Relaxed structures: MgTi on amorphous ZrO2

The learned potential PET-MAD made the oxide and the electrode by melting and quenching. DFT then relaxed the atoms toward forces of 0.1 eV/Å.

A periodic stack of oxide and electrode (Mg30O84Ti29Zr42), relaxed in r2SCAN:
185
Lattice="10.5 0 0 0 10.5 0 0 0 26.6689" pbc="T T T"
Zr 3.73 2.491 0.003
Zr 1.488 6.5 0.484
O 3.565 7.616 0.515
Zr 9.768 9.669 0.625
Zr 10.458 2.711 0.889
O 8.425 7.964 0.859
O 3.692 0.597 1.021
O 0.62 0.714 1.23
Zr 7.198 1.414 1.223
O 0.88 4.633 1.175
O 5.589 3.02 1.326
O 0.614 8.165 1.379
O 8.368 3.163 1.519
O 5.579 8.85 1.696
Zr 7.035 4.713 1.803
O 5.321 5.999 1.875
O 8.203 10.217 1.885
O 2.922 2.842 2.053
O 2.457 6.356 2.397
Zr 2.255 0.534 2.46
Zr 7.405 8.385 2.482
O 2.897 9.133 2.607
O 7.959 6.221 2.807
Zr 4.243 7.601 2.754
O 0.27 2.852 3.018
O 6.285 1.235 3.149
Zr 1.72 4.429 3.173
Zr 4.713 2.768 3.274
Zr 1.278 8 3.467
O 6.305 4.123 3.708
O 0.796 10.033 3.662
O 0.432 6.053 3.813
O 9.092 8.363 3.807
O 3.346 1.242 4.086
O 5.957 7.895 4.09
O 8.927 1.04 4.204
O 3.556 4.283 4.173
Zr 9.085 6.376 4.453
O 3.034 7.615 4.612
O 8.798 4.408 4.897
Zr 9.952 2.691 4.969
Zr 7.024 0.964 5.067
O 1.237 3.812 5.206
Zr 9.908 9.944 5.163
O 5.378 2.39 5.378
O 0.596 8.22 5.559
Zr 6.748 4.128 5.667
O 7.92 9.67 5.813
O 5.492 10.257 5.938
Zr 3.833 0.884 5.97
O 7.663 6.55 6
Zr 6.36 8.268 6.022
O 0.168 1.107 6.125
O 7.868 2.464 6.11
Zr 3.043 4.24 6.228
Zr 2.458 8.012 6.544
O 5.087 4.899 6.582
O 2.588 10.064 6.825
O 4.587 7.943 7.013
O 3.111 2.373 7.095
O 2.569 6.005 7.083
Mg 1.067 0.694 7.842
Mg 8.047 6.419 7.984
Ti 4.706 6.174 8.133
Mg 4.871 9.104 8.733
Mg 2.952 2.929 9.002
Ti 2.121 5.74 9.01
Mg 0.858 8.422 9.377
Mg 8.325 9.192 9.507
Mg 0.017 3.508 9.579
Mg 7.801 1.519 10.1
Mg 7.243 4.329 10.093
Ti 6.337 7.025 10.28
Mg 9.65 6.368 10.469
Mg 2.709 10.494 10.568
Ti 10.408 0.544 10.809
Ti 4.314 4.892 10.83
Ti 3.523 7.443 10.81
Mg 4.969 1.867 10.894
Ti 5.683 9.454 11.482
Ti 2.131 2.723 11.737
Ti 1.613 5.325 11.719
Ti 9.634 2.94 12.338
Ti 8.046 8.335 12.346
Ti 0.805 8.622 12.348
Ti 7.983 5.521 12.729
Ti 8.302 0.706 12.765
Ti 5.567 6.854 12.82
Ti 6.653 3.15 12.92
Ti 3.436 9.375 13.057
Ti 0.817 0.751 13.302
Ti 3.638 4.292 13.496
Ti 2.741 6.876 13.468
Mg 4.253 1.501 13.742
Mg 10.367 6.486 13.925
Ti 0.965 3.701 14.101
Ti 6.457 9.802 14.092
Ti 9.386 9.345 14.479
Ti 8.511 4.126 14.891
Ti 7.589 7.141 14.883
Ti 5.89 4.944 15.018
Ti 1.608 8.879 15.004
Ti 9.489 1.657 15.147
Ti 6.719 2.032 15.459
Mg 4.66 7.711 15.539
Mg 1.852 1.399 15.825
Mg 2.335 5.634 15.986
Mg 4.422 0.03 16.286
Mg 4.037 3.179 16.411
Mg 7.541 9.835 16.701
Mg 10.169 6.991 16.754
Mg 0.137 3.643 17.107
Mg 0.008 10.009 17.272
Mg 7.26 4.131 17.652
Mg 2.609 8.182 17.847
Mg 4.576 5.767 17.953
Mg 8.602 1.432 18.523
Mg 2.66 1.482 18.662
Mg 5.48 8.948 18.777
O 6.975 7.725 19.307
Mg 8.643 8.766 19.528
O 6.932 4.223 19.69
O 2.412 0.07 19.977
O 4.773 5.534 19.951
O 10.269 7.796 19.978
O 5.378 10.366 20.152
O 3.407 2.461 20.294
O 8.014 1.848 20.487
Zr 6.722 6.27 20.566
O 2.109 5.246 20.725
Zr 1.252 9.025 20.663
Zr 5.116 3.541 20.832
O 8.658 5.77 20.995
Zr 0.264 6.104 20.969
Zr 3.446 6.809 21.044
O 0.037 3.804 21.084
Zr 8.501 3.706 21.215
Zr 6.906 0.385 21.362
O 8.348 9.501 21.411
Zr 3.798 0.353 21.459
Zr 1.975 3.343 21.668
O 5.475 7.334 21.758
O 5.473 1.871 22.029
O 2.998 8.97 21.986
O 6.564 4.449 22.158
O 3.836 4.108 22.281
O 2.399 1.427 22.643
O 0.426 9.085 22.562
O 5.356 10.068 22.811
O 0.253 6.447 22.948
O 3.183 6.517 23.007
O 8.785 3.508 23.231
Zr 9.114 9.585 23.342
O 7.681 0.671 23.473
O 1.526 3.952 23.608
Zr 1.906 7.976 23.686
Zr 5.483 8.177 23.682
O 7.603 8.194 23.748
O 10.287 0.856 23.904
Zr 6.816 4.478 24.201
Zr 3.334 4.801 24.224
Zr 5.644 1.16 24.328
O 8.353 5.729 24.32
O 5.271 5.833 24.428
Zr 10.401 5.184 24.507
Zr 1.785 0.88 24.559
Zr 8.908 2.059 24.687
O 4.516 3.067 24.739
O 3.783 8.456 24.703
O 7.02 2.712 25.128
O 1.846 6.201 25.108
O 1.48 9.529 25.073
O 3.779 0.726 25.2
O 9.27 9.117 25.413
Zr 8.131 7.327 25.622
O 9.931 3.523 25.691
O 6.067 7.962 25.828
O 1.772 2.276 26.119
O 10.086 6.452 26.056
O 6.119 0.603 26.41
O 3.583 4.761 26.388
Zr 4.574 9.552 26.423
O 6.956 5.444 26.536
O 9.016 1.195 26.614
Zr 4.964 6.278 26.553

A periodic stack of oxide and electrode (Mg30O84Ti29Zr42), relaxed in r2SCAN:
185
Lattice="10.5 0 0 0 10.5 0 0 0 25.6946" pbc="T T T"
O 5.66 7.638 0.075
Zr 7.205 1.182 0.307
Zr 2.174 3.786 0.322
O 2.803 1.802 0.725
Zr 9.254 3.543 0.865
Zr 6.911 6.362 1.006
O 3.154 6.856 1.113
O 0.514 4.877 1.178
Zr 9.128 8.984 1.28
O 5.338 1.139 1.379
Zr 1.886 8.587 1.389
O 0.064 7.324 1.625
O 7.56 2.78 1.726
O 0.097 2.432 1.774
O 8.523 5.258 1.935
O 3.371 10.006 2.022
O 0.376 9.871 2.098
O 8.379 0.286 2.166
O 3.173 3.9 2.211
O 5.74 5.303 2.345
O 7.766 7.938 2.365
Zr 3.746 1.961 2.628
Zr 3.645 5.864 2.86
Zr 10.323 5.792 3.055
Zr 10.443 1.042 3.163
Zr 7.182 4.245 3.411
O 2.335 8.001 3.367
O 5.986 9.747 3.516
O 1.896 1.515 3.589
O 5.738 2.669 3.599
Zr 7.08 0.96 3.705
O 4.851 7.322 3.752
Zr 4.017 9.268 3.838
O 1.689 5.608 3.909
O 8.784 2.107 4.082
O 9.243 4.604 4.387
O 10.055 7.288 4.407
Zr 7.171 8.268 4.362
O 4.111 0.898 4.484
O 7.269 6.199 4.53
O 4.019 4.64 4.658
O 8.253 9.974 4.773
O 0.176 0.482 5.28
Zr 1.44 7.577 5.32
O 2.762 9.334 5.543
Zr 5.207 2.844 5.635
Zr 5.374 6.041 5.594
Zr 2.247 0.955 5.67
Zr 2.202 4.527 5.719
O 6.729 1.491 5.789
O 0.774 3.05 5.767
O 5.67 8.325 5.935
Zr 9.378 2.621 5.977
Zr 8.915 6.006 6.019
O 3.209 6.694 6.165
O 3.187 2.744 6.252
O 8.232 7.968 6.319
O 0.585 5.848 6.413
Zr 9.339 9.772 6.546
O 0.461 8.616 6.802
O 8.523 4.136 7
O 5.245 4.409 7.112
Ti 4.022 8.535 7.089
Mg 6.028 0.332 7.36
O 9.35 1.233 7.511
Ti 6.719 7.602 7.664
Ti 6.951 4.768 8.011
Ti 4.105 5.896 8.088
Mg 2.984 2.939 8.255
Mg 1.079 5.697 8.333
Mg 1.396 8.669 8.689
Mg 0.615 1.076 8.754
Ti 3.659 0.129 9.232
Mg 8.075 1.492 9.223
Mg 8.776 6.545 9.457
Ti 3.957 8.069 9.911
Ti 6.65 9.267 9.916
Mg 5.269 2.582 10.125
Ti 6 6.374 10.132
Mg 10.47 3.871 10.398
Ti 2.951 5.183 10.389
Mg 9.584 9.047 10.609
Ti 2.25 2.035 10.914
Ti 7.584 4.264 11.131
Ti 1.01 6.459 11.2
Ti 2.135 9.939 11.39
Mg 9.797 1.269 11.551
Ti 5.037 10.172 11.867
Ti 9.241 6.449 12.249
Ti 6.78 7.69 12.313
Mg 4.941 4.728 12.418
Ti 7.024 2.136 12.56
Ti 1.927 3.975 12.751
Mg 3.487 7.286 12.791
Ti 4.013 2.071 12.98
Ti 7.829 9.968 12.989
Ti 9.518 3.632 13.218
Mg 0.309 8.819 13.349
Ti 1.293 1.384 13.423
Ti 7.358 5.355 13.651
Mg 0.662 5.999 14.341
Mg 3.105 9.955 14.304
Ti 5.927 0.851 14.618
Mg 5.655 8.604 14.63
Ti 8.42 7.572 14.804
Ti 6.105 3.441 14.916
Ti 8.516 1.642 14.998
Mg 3.536 4.829 15.015
Mg 0.632 3.113 15.599
Mg 3.355 2.019 15.804
Ti 6.115 6.206 15.782
Mg 0.291 10.171 16.002
Mg 3.021 7.487 16.052
Mg 8.503 4.6 16.178
Ti 7.815 9.836 16.587
Mg 0.062 6.792 17.058
Mg 4.706 9.893 17.063
Mg 6.447 2.05 17.474
Mg 2.156 4.299 17.726
Mg 5.266 4.836 18.068
Mg 9.594 1.983 18.239
Mg 7.576 7.185 18.388
O 8.044 9.225 18.376
O 0.87 5.611 18.484
O 4.536 10.07 18.973
Zr 10.103 9.302 19.057
O 5.83 3.16 19.19
O 3.462 4.872 19.188
Zr 2.429 6.914 19.388
O 9.04 3.487 19.491
O 9.524 7.233 19.566
O 1.671 8.85 19.616
O 10.023 0.669 19.74
Zr 6.558 9.936 19.689
Zr 10.122 5.129 20.136
O 6.796 7.857 20.276
O 7.244 1.134 20.52
Zr 4.182 3.493 20.551
O 3.908 7.729 20.556
Zr 3.326 9.899 20.561
Zr 7.308 3.639 20.682
O 3.193 1.597 20.762
O 5.642 5.121 20.905
O 1.369 6.201 20.914
O 8.326 5.469 21.023
Zr 8.662 7.71 21.415
O 5.151 10.126 21.47
Zr 9.011 0.526 21.562
Zr 5.451 7.009 21.73
O 0.136 4.266 21.997
O 5.604 2.909 22.065
O 2.879 3.823 22.102
O 9.975 9.175 22.13
O 8.296 2.606 22.232
O 2.197 10.164 22.344
O 0.18 1.36 22.622
Zr 2.226 1.78 22.629
Zr 5.89 0.958 22.813
Zr 1.699 5.414 22.775
O 7.294 7.299 22.839
O 7.534 10.242 22.902
O 2.494 7.408 23.065
O 4.573 5.77 23.286
O 10.482 6.853 23.289
O 5.026 8.254 23.393
Zr 1.055 8.748 23.356
Zr 9.802 3.032 23.485
O 3.828 1.304 23.779
Zr 5.474 4.066 24.118
O 1.365 3.048 24.215
Zr 6.899 8.632 24.329
O 6.372 2.275 24.483
Zr 3.842 7.151 24.69
O 9.527 4.638 24.762
O 1.867 5.699 24.824
O 5.777 10.387 24.786
O 8.936 2.095 25.161
O 6.764 5.019 25.228
O 3.996 4.162 25.336
Zr 10.344 6.421 25.32
O 0.435 8.613 25.313
O 2.952 9.08 25.255
O 8.425 7.369 25.536
O 8.13 9.899 25.497
Zr 3.986 0.325 25.654

A periodic stack of oxide and electrode (Mg30O84Ti29Zr42), relaxed in r2SCAN:
185
Lattice="10.5 0 0 0 10.5 0 0 0 25.2303" pbc="T T T"
O 2.656 2.052 0.038
Zr 7.434 9.308 0.133
O 9.036 3.253 0.237
Zr 3.858 3.861 0.189
O 5.512 5.117 0.184
Zr 7.253 1.967 0.328
O 1.504 8.009 0.438
O 5.169 2.21 0.632
O 2.553 5.3 0.803
O 0.683 0.624 0.892
O 9.43 8.668 0.876
O 8.435 0.486 1.086
O 5.905 10.463 1.173
O 7.915 5.654 1.28
O 3.183 10.225 1.438
Zr 5.865 6.648 1.499
O 0.856 3.178 1.693
O 0.003 5.715 1.723
O 4.451 8.021 1.779
O 7.146 8.207 2.11
Zr 2.259 1.553 2.161
O 7.194 3.039 2.182
O 3.575 3.399 2.329
Zr 9.192 3.941 2.333
Zr 2.087 8.601 2.28
Zr 9.053 7.161 2.47
Zr 9.817 10.387 2.457
Zr 1.843 4.819 2.766
Zr 5.153 9.607 2.927
Zr 5.474 2.42 3.076
O 2.264 6.781 3.125
O 0.093 8.371 3.135
O 9.576 2.007 3.227
O 5.686 5.941 3.324
O 1.369 10.463 3.272
O 4 0.903 3.453
O 6.48 0.729 3.684
O 8.415 5.329 3.669
O 0.144 4.306 4.051
O 3.418 8.909 4.059
O 1.999 2.266 4.215
O 9.099 10.164 4.397
O 2.771 4.971 4.666
O 6.11 8.8 4.658
O 5.286 3.254 4.924
O 8.568 7.433 4.873
Zr 2.505 0.09 5.016
Zr 0.039 2.344 4.966
Zr 6.422 6.727 4.951
Zr 2.715 7.075 5.13
Zr 7.321 10.277 5.314
Zr 9.475 5.55 5.453
O 0.576 6.752 5.469
Zr 3.278 3.356 5.711
Zr 10.177 8.756 5.682
O 0.66 0.616 5.943
O 4.609 6.842 5.909
O 8.997 3.305 6.052
O 1.889 8.845 6.086
Zr 6.917 3.234 6.281
O 7.2 5.36 6.289
O 3.362 1.298 6.431
O 6.567 1.241 6.497
O 1.294 3.281 6.537
O 8.516 9.486 6.822
O 3.663 4.411 7.38
Mg 4.907 0.933 7.629
Mg 1.475 1.535 7.673
Ti 1.699 4.845 7.808
Mg 4.232 6.527 7.857
Mg 9.539 3.467 8.072
Mg 1.649 8.436 8.139
Ti 9.133 9.198 8.537
Mg 6.982 5.348 8.563
Mg 10.015 6.346 8.935
Ti 3.933 4.12 9.343
Mg 6.848 2.187 9.531
Mg 5.308 9.096 9.661
Mg 10.173 1.24 10.142
Mg 3.231 1.385 10.104
Ti 1.262 3.788 10.118
Ti 2.418 6.273 10.213
Mg 7.815 7.23 10.734
Mg 8.704 4.214 10.795
Ti 4.83 6.402 10.941
Mg 0.258 8.755 11.007
Mg 7.716 10.14 11.112
Ti 3.178 9.161 11.658
Mg 5.763 3.71 11.852
Ti 2.903 4.114 12.121
Mg 0.205 5.997 12.208
Ti 5.112 0.819 12.311
Ti 2.196 1.101 12.627
Ti 0.271 3.098 12.7
Ti 7.986 1.966 12.778
Ti 5.632 8.3 12.764
Ti 10.084 0.375 12.897
Mg 7.666 5.543 13.26
Mg 2.823 6.911 13.309
Ti 8.725 8.551 13.391
Ti 1.021 9.178 13.971
Ti 3.746 9.981 14.15
Ti 6.692 10.278 14.242
Mg 4.903 5.376 14.399
Mg 3.752 2.487 14.599
Ti 6.513 2.533 14.578
Ti 1.509 4.26 14.706
Ti 1.026 1.505 15.019
Mg 9.967 6.291 14.966
Ti 9.353 3.173 15.089
Ti 7.254 7.867 15.307
Ti 8.928 0.458 15.417
Mg 4.588 8.141 15.985
Mg 7.504 5.02 16.194
Mg 2.086 6.663 16.339
Ti 4.982 0.7 16.604
Mg 2.06 9.874 16.664
Mg 9.6 8.569 16.907
Ti 7.47 2.197 17.133
Mg 5.039 3.877 17.197
Ti 0.109 4.569 17.278
Ti 6.936 9.831 17.358
Ti 10.133 1.813 17.53
Mg 2.571 2.236 17.978
Mg 6.093 6.777 18.019
O 1.422 5.967 18.145
O 4.175 0.925 18.407
O 3.501 3.917 18.481
O 2.202 9.434 18.626
O 8.694 2.392 18.842
O 10.053 8.195 18.863
Zr 4.224 9.209 18.857
Zr 7.651 4.27 19.208
O 9.695 4.794 19.175
Zr 3.251 5.701 19.224
O 0.934 1.477 19.273
O 6.399 9.791 19.328
Zr 5.854 1.467 19.518
Zr 0.512 9.954 19.543
O 4.718 7.272 19.565
O 7.159 6.407 19.755
Zr 0.27 6.462 19.835
Zr 8.051 8.432 19.823
Zr 0.05 3.038 20.263
O 6.434 3.426 20.599
O 1.309 4.744 20.626
O 1.998 7.274 20.557
O 9.146 10.015 20.745
O 4.189 2.035 20.888
O 4.086 5.182 21.133
O 9.362 7.12 21.113
O 3.959 9.803 21.061
Zr 5.7 6.46 21.352
O 1.397 9.943 21.357
O 6.659 0.902 21.522
O 9.22 2.44 21.613
O 7.022 8.347 21.736
Zr 2.785 0.871 21.933
O 1.609 2.505 21.854
Zr 8.671 0.696 22.35
Zr 5.62 2.671 22.304
Zr 2.466 4.404 22.309
Zr 2.436 8.181 22.317
O 4.495 7.727 22.371
Zr 5.549 9.636 22.371
O 7.161 5.787 22.647
Zr 8.744 7.402 22.983
O 4.542 0.988 23.145
O 2.366 6.238 23.241
O 0.484 7.887 23.323
O 4.071 3.648 23.365
O 10.313 0.956 23.71
O 8.888 9.327 23.663
O 2.504 9.927 23.688
O 6.906 3.243 23.88
O 7.216 0.593 24.006
O 1.214 4.113 24.036
O 9.508 5.846 24.105
O 5.382 9.265 24.309
Zr 7.594 5.086 24.56
Zr 0.322 9.546 24.648
O 7.281 7.36 24.679
Zr 0.98 6.187 24.804
Zr 0.476 2.456 24.938
Zr 4.264 0.306 25.09

A periodic stack of oxide and electrode (Mg30O84Ti29Zr42), relaxed in r2SCAN:
185
Lattice="10.5 0 0 0 10.5 0 0 0 25.9639" pbc="T T T"
O 5.842 3.734 0.147
O 2.314 5.405 0.134
Zr 7.056 8.512 0.056
Zr 3.328 9.135 0.087
O 8.384 2.935 0.219
Zr 7.609 5.078 0.153
O 7.833 10.398 0.238
Zr 6.716 1.704 0.414
Zr 4.351 5.451 0.502
O 0.363 3.708 1.039
O 10.365 1.235 1.068
O 8.364 7.088 1.115
O 3.85 7.412 1.28
O 10.216 9.027 1.383
O 2.574 9.893 1.747
O 0.441 6.548 1.806
O 5.218 1.301 1.868
O 3.483 4.116 1.995
O 6.218 8.812 1.952
O 8.214 4.507 2.125
Zr 1.509 4.853 2.061
O 5.759 5.841 2.091
O 7.654 1.59 2.342
Zr 9.367 2.726 2.283
Zr 0.858 0.005 2.451
Zr 4.902 7.56 3.002
Zr 9.507 7.71 2.951
Zr 4.012 2.442 3.121
Zr 6.546 0.011 3.201
O 2.209 1.522 3.331
O 8.315 9.335 3.534
O 0.225 3.906 3.598
Zr 6.904 5.024 3.554
O 10.111 1.332 3.718
O 3.147 6.802 3.95
O 5.501 3.644 4.04
O 0.409 9.127 4.014
O 8.195 6.531 4.171
O 5.108 9.226 4.152
O 5.071 1.202 4.514
O 0.195 6.613 4.487
O 2.899 3.642 4.746
O 8.021 3.739 4.837
O 5.69 6.376 4.793
O 7.522 0.791 5.032
Zr 1.179 2.368 4.982
Zr 1.822 7.708 5.116
Zr 9.307 10.341 5.148
Zr 9.686 5.004 5.241
Zr 6.402 2.479 5.611
Zr 3.973 5.233 5.563
O 2.719 9.354 5.865
Zr 4.611 10.138 5.964
O 0.405 0.748 6.057
Zr 7.27 7.319 6.095
O 0.328 3.751 6.296
O 8.714 8.797 6.362
O 2.431 6.351 6.497
O 5.165 3.832 6.629
O 8.598 5.798 6.714
O 5.856 8.727 6.663
O 5.513 1.197 7.06
Mg 1.779 0.069 7.301
Mg 3.925 2.367 7.728
Mg 1.092 3.571 8.144
Mg 8.307 4.647 8.291
Ti 5.223 4.965 8.276
Mg 8.845 9.235 8.339
Ti 2.892 6.2 8.419
Mg 5.387 7.885 8.393
Mg 6.347 0.79 8.794
Mg 8.983 1.83 9.422
Mg 0.148 7.01 9.528
Mg 3.114 9.043 9.838
Ti 3.35 4.013 10.214
Mg 7.539 6.68 10.169
Ti 6.184 3.727 10.266
Mg 1.204 1.145 10.384
Mg 10.394 4.147 10.846
Ti 4.624 6.165 10.793
Mg 4.191 1.283 10.894
Mg 6.001 9.118 11.076
Mg 8.93 9.634 11.321
Mg 7.094 1.343 11.709
Ti 1.937 6.106 11.716
Ti 1.042 8.748 11.812
Ti 9.761 6.955 12.328
Mg 7.997 4.253 12.635
Ti 5.045 3.586 12.662
Ti 3.785 8.223 12.729
Mg 2.201 2.935 12.772
Ti 6.328 6.745 12.884
Ti 2.114 0.02 13
Ti 9.938 1.536 13.021
Ti 4.869 0.188 13.53
Ti 3.839 5.799 13.676
Ti 0.266 4.844 13.765
Ti 7.348 9.404 13.831
Ti 1.507 7.286 14.134
Ti 10.259 9.413 14.25
Ti 6.824 2.095 14.409
Mg 8.48 6.598 14.831
Ti 1.198 1.586 15.114
Ti 4.239 2.269 15.134
Ti 5.839 4.692 15.095
Ti 5.525 7.762 15.128
Ti 9.193 3.383 15.223
Ti 8.912 0.76 15.473
Ti 2.428 4.168 15.535
Mg 3.128 9.584 15.571
Ti 5.984 0.06 15.93
Mg 0.257 5.999 16.626
Mg 3.276 6.637 16.611
Mg 8.045 8.683 16.849
Ti 7.283 2.266 17.156
Mg 0.472 9.819 17.222
Mg 7.725 5.244 17.377
Mg 0.033 2.767 17.508
Mg 2.995 1.357 17.599
Mg 4.715 3.978 17.689
Mg 5.311 8.669 18.126
O 7.314 1.825 19.114
O 0.467 9.777 19.246
O 0.291 2.689 19.41
O 7.384 5.546 19.353
O 4.962 7.274 19.462
O 2.781 1.108 19.615
O 4.99 3.765 19.707
O 5.294 10.062 19.659
O 0.086 6.178 19.806
Zr 7.324 10.358 19.831
Zr 7.053 3.624 20.018
O 2.498 4.632 20.303
Zr 0.171 8.073 20.327
Zr 6.889 7.105 20.352
Zr 0.617 0.971 20.459
O 2.352 8.062 20.492
Zr 0.414 4.354 20.607
Zr 3.582 6.356 20.587
O 8.514 8.63 20.574
Zr 3.518 2.814 20.736
Zr 3.578 9.907 20.69
O 9.156 0.878 20.971
O 8.834 4.055 21.162
O 1.542 2.427 21.657
O 5.417 6.2 21.687
O 4.126 1.006 21.933
O 6.515 2.82 21.934
O 1.759 10.303 21.915
O 6.922 10.32 21.983
O 8.015 6.74 22.27
O 0.025 8.332 22.317
O 4.337 8.819 22.332
O 0.468 4.94 22.532
O 2.972 6.547 22.528
Zr 8.148 1.606 22.629
O 3.738 3.576 22.562
Zr 8.417 8.797 22.745
Zr 8.908 5.041 23.032
Zr 2.016 8.436 23.243
Zr 2.423 1.549 23.445
Zr 5.115 7.001 23.549
O 9.044 0.02 23.592
O 9.292 2.971 23.556
Zr 5.208 10.443 23.583
Zr 5.447 3.359 23.733
O 6.529 8.581 23.845
Zr 2.183 5.157 23.935
O 7.129 4.633 24.012
O 3.121 10.114 24.142
O 6.689 1.525 24.216
O 1.001 6.762 24.202
O 4.269 1.806 24.442
O 1.711 3.272 24.414
O 4.341 5.113 24.394
O 0.84 0.953 24.566
O 3.553 7.623 24.652
O 8.94 8.303 24.851
O 9.373 5.439 25.111
Zr 10.373 2.645 25.257
O 1.213 8.903 25.26
O 6.104 6.604 25.539
Zr 9.906 10.237 25.495
O 5.226 9.81 25.611
Zr 10.417 7.225 25.852

A periodic stack of oxide and electrode (Mg30O84Ti29Zr42), relaxed in r2SCAN:
185
Lattice="10.5 0 0 0 10.5 0 0 0 25.4702" pbc="T T T"
Zr 2.347 2.799 0.172
Zr 9.895 10.42 0.385
Zr 7.493 3.281 0.471
Zr 9.914 5.581 0.48
O 0.831 1.498 1.004
O 5.832 10.011 1.034
O 0.945 4.075 1.14
O 1.094 6.65 1.056
O 3.495 1.408 1.201
O 3.765 6.615 1.258
O 3.128 9.153 1.299
O 8.716 1.544 1.527
O 6.072 2.047 1.49
O 3.52 4.03 1.464
O 6.06 4.659 1.471
O 6.329 7.42 1.525
O 8.385 9.333 1.531
O 8.71 4.322 1.898
O 9.139 6.771 2.023
Zr 2.132 0.294 2.299
O 0.39 9.692 2.257
Zr 7.108 0.292 2.425
Zr 10.222 2.768 2.491
Zr 2.29 5.412 2.462
Zr 4.555 8.174 2.5
Zr 7.288 5.999 2.698
Zr 5.177 3.293 2.947
Zr 9.469 8.413 3.172
O 1.251 1.768 3.535
O 0.72 4.777 3.605
O 2.971 7.151 3.624
O 5.75 9.501 3.593
O 5.552 6.826 3.755
O 3.099 9.94 3.889
O 6.355 1.468 4.029
O 6.58 4.364 4.014
O 3.668 4.617 4.021
O 3.923 2.101 4.079
O 8.284 9.936 4.131
O 8.072 7.215 4.201
O 9.354 2.183 4.301
O 0.335 7.557 4.501
Zr 4.71 0.369 4.92
Zr 6.68 8.33 5.241
Zr 2.058 8.467 5.194
Zr 4.276 6.263 5.271
Zr 0.492 1.705 5.524
Zr 0.414 5.568 5.521
Zr 7.883 0.994 5.649
O 4.319 8.406 5.646
Zr 3.366 3.195 5.752
O 1.212 10.311 5.801
O 1.369 3.527 5.955
Zr 7.134 4.487 6.064
O 9.098 4.88 6.107
O 2.291 6.423 6.128
O 6.274 6.452 6.131
O 6.257 10.248 6.213
O 4.673 4.519 6.431
O 3.906 1.411 6.549
O 6.889 2.599 6.534
O 9.477 1.538 6.824
Mg 9.492 8.206 7.335
Mg 4.28 8.619 7.654
Ti 1.442 9.887 7.749
Ti 6.729 6.925 7.977
Ti 7.115 9.524 7.974
Ti 1.687 7.088 8.084
Mg 9.32 5.421 8.192
Ti 9.322 0.532 8.45
Mg 4.422 5.083 8.358
Mg 6.707 2.347 8.507
Mg 3.659 1.415 8.666
Mg 1.464 3.708 8.758
Ti 0.25 8.777 9.897
Ti 1.032 0.861 9.991
Ti 2.851 9.279 10.048
Ti 6.768 5.052 10.117
Ti 8.142 7.609 10.142
Ti 5.224 7.317 10.151
Mg 9.074 2.958 10.399
Mg 5.882 10.246 10.494
Mg 0.113 5.608 10.715
Ti 3.852 4.068 10.898
Ti 2.712 6.886 11.137
Ti 6.246 2.597 11.359
Mg 8.813 10.418 11.426
Mg 1.171 2.894 11.865
Ti 3.692 1.338 11.97
Ti 1.602 10.082 12.364
Ti 5.03 5.952 12.598
Ti 4.281 8.83 12.57
Mg 10.376 7.663 12.685
Mg 8.102 4.966 12.795
Mg 7.156 8.079 12.98
Ti 2.401 5.027 13.096
Ti 6.03 0.626 13.46
Ti 4.82 3.37 13.533
Mg 9.686 1.679 13.605
Ti 3.51 10.489 14.387
Mg 2.404 7.644 14.484
Ti 2.241 2.382 14.618
Mg 0.124 4.504 14.939
Mg 7.348 2.881 15.09
Ti 3.573 5.054 15.24
Ti 6.279 5.927 15.246
Mg 0.519 9.837 15.187
Mg 9.07 7.155 15.276
Ti 5.4 8.697 15.254
Mg 8.01 10.141 15.424
Ti 4.781 1.803 15.73
Mg 10.094 1.885 16.751
Mg 2.759 0.399 17.155
Mg 8.36 4.801 17.163
Ti 7.026 7.778 17.213
Mg 1.961 3.782 17.283
Mg 4.122 7.154 17.279
Mg 5.136 4.16 17.483
Ti 5.955 10.396 17.517
Mg 1.177 6.805 17.556
Mg 8.797 10.153 18.467
O 9.854 1.343 18.928
O 2.883 7.272 18.914
O 2.056 0.034 18.976
O 10.319 7.041 18.981
O 7 7.018 19.088
O 8.394 4.251 19.243
O 4.84 10.098 19.241
O 7.131 0.726 19.332
O 1.673 3.646 19.314
O 4.907 4.942 19.354
Zr 10.404 4.959 19.714
Zr 2.934 5.316 19.826
Zr 1.284 1.725 19.864
Zr 6.528 8.841 19.907
Zr 3.111 9.059 19.983
Zr 8.391 2.267 20.131
Zr 6.727 5.268 20.06
O 8.617 9.123 20.371
O 3.391 1.964 20.484
Zr 5.264 1.127 20.593
O 6.457 2.95 20.722
Zr 10.16 7.796 20.802
O 4.842 7.861 20.826
O 10.25 3.136 20.981
O 1.163 6.008 21.092
O 1.43 8.828 21.106
O 8.921 6.197 21.283
O 6.312 10.061 21.638
O 3.071 4.33 21.821
O 3.648 10.053 21.757
O 1.297 1.212 21.887
O 8.587 1.293 21.923
O 6.299 5.382 22.033
Zr 3.033 2.332 22.508
O 5.001 1.819 22.566
O 8.262 3.814 22.602
O 10.029 8.96 22.641
Zr 8.234 9.866 22.598
Zr 4.85 8.584 22.757
Zr 6.291 3.403 22.864
Zr 1.649 5.31 22.982
O 7.203 7.983 22.989
Zr 1.405 9.885 23.017
Zr 9.892 2.605 23.11
Zr 8.081 5.982 23.17
O 2.825 8.391 23.518
O 1.383 3.347 23.665
O 10.308 5.732 23.81
O 10.286 0.863 24.021
O 5.51 9.869 24.139
O 2.91 1.081 24.201
O 6.742 2.042 24.452
O 4.161 3.42 24.461
O 6.635 4.705 24.493
O 2.82 5.865 24.461
O 5.201 7.219 24.49
O 8.243 9.886 24.612
O 9.267 3.552 24.953
O 0.888 9.212 25.025
Zr 5.015 1.018 25.134
O 8.291 6.737 25.076
Zr 4.739 5.351 25.344
Zr 6.899 8.425 25.284
Zr 2.4 7.802 25.456
